Relaxed point defects in ScTlO3 (Ibca)

Each is one defect in a periodic cell, named by the atoms that it adds and removes. Nearby atoms may have rearranged, and its site needn't be the most stable one. Unless it was free, the lattice is the bulk crystal's, which may come from another functional.

One O vacancy (O47Sc16Tl16), relaxed in r2SCAN:
79
Lattice="-10.196 0 0 -10.196 -10.2266 0 -20.392 0 10.2891" pbc="T T T"
Tl -7.621 -5.422 0.061
Tl -10.227 -2.476 0.3
Tl -15.23 -7.643 0.359
O -16.914 -9.024 1.24
O -8.593 -3.837 1.187
O -11.283 -8.626 1.301
O -13.618 -6.285 1.284
O -14.195 -3.534 1.269
O -6.218 -1.53 1.273
O -11.842 -1.152 1.269
O -19.229 -6.593 1.489
O -14.108 -9.056 1.734
O -11.43 -3.914 1.653
O -9.04 -1.067 1.704
O -16.431 -6.263 1.774
Sc -17.749 -7.756 2.481
Sc -9.95 -4.925 2.489
Sc -20.755 -10.199 2.58
Sc -22.923 -7.646 2.594
Sc -14.916 -5.071 2.584
Sc -17.865 -2.555 2.589
Sc -12.798 -2.51 2.574
Sc -5.457 -0.015 2.577
O -16.467 -3.93 3.337
O -14.162 -1.144 3.435
O -19.211 -8.949 3.455
O -21.461 -6.202 3.476
O -19.392 -3.465 3.726
O -22.02 -8.99 3.907
O -16.397 -8.65 3.867
O -24.333 -6.66 3.881
O -13.653 -3.888 3.884
O -11.333 -1.52 3.854
O -16.954 -1.171 3.878
Tl -20.406 -7.664 4.838
Tl -15.375 -2.605 4.816
Tl -18.043 -5.273 4.914
Tl -12.749 -0.347 5.144
Tl -28.013 -9.89 5.18
Tl -22.955 -5.425 5.175
Tl -25.45 -7.688 5.522
Tl -20.373 -2.581 5.474
O -23.827 -9.041 6.405
O -22.029 -3.914 6.397
O -16.458 -3.643 6.393
O -24.394 -1.582 6.416
O -18.76 -1.217 6.378
O -29.441 -8.663 6.458
O -21.49 -6.676 6.462
O -27.05 -6.418 6.503
O -26.639 -9.134 6.887
O -24.29 -6.264 6.886
O -19.254 -4.019 6.853
O -21.548 -1.155 6.852
Sc -17.85 -2.661 7.618
Sc -33.11 -7.678 7.738
Sc -25.894 -5.116 7.677
Sc -20.746 -5.107 7.734
Sc -22.944 -2.556 7.699
Sc -25.109 -0.04 7.717
Sc -20.021 -0.018 7.722
Sc -27.992 -7.705 7.78
O -24.334 -3.971 8.548
O -26.649 -1.187 8.547
O -31.731 -9.092 8.587
O -29.42 -6.274 8.664
O -34.558 -8.679 9.002
O -27.138 -3.935 9.013
O -21.519 -3.549 8.99
O -29.476 -1.573 8.959
O -23.834 -1.215 9.03
O -28.949 -9.039 9.087
O -26.606 -6.677 9.088
O -32.217 -6.334 9.066
Tl -25.511 -2.568 9.919
Tl -30.553 -7.646 10.006
Tl -33.186 -4.77 10.234
Tl -33.123 -9.88 10.271
Tl -28.018 -0.381 10.251
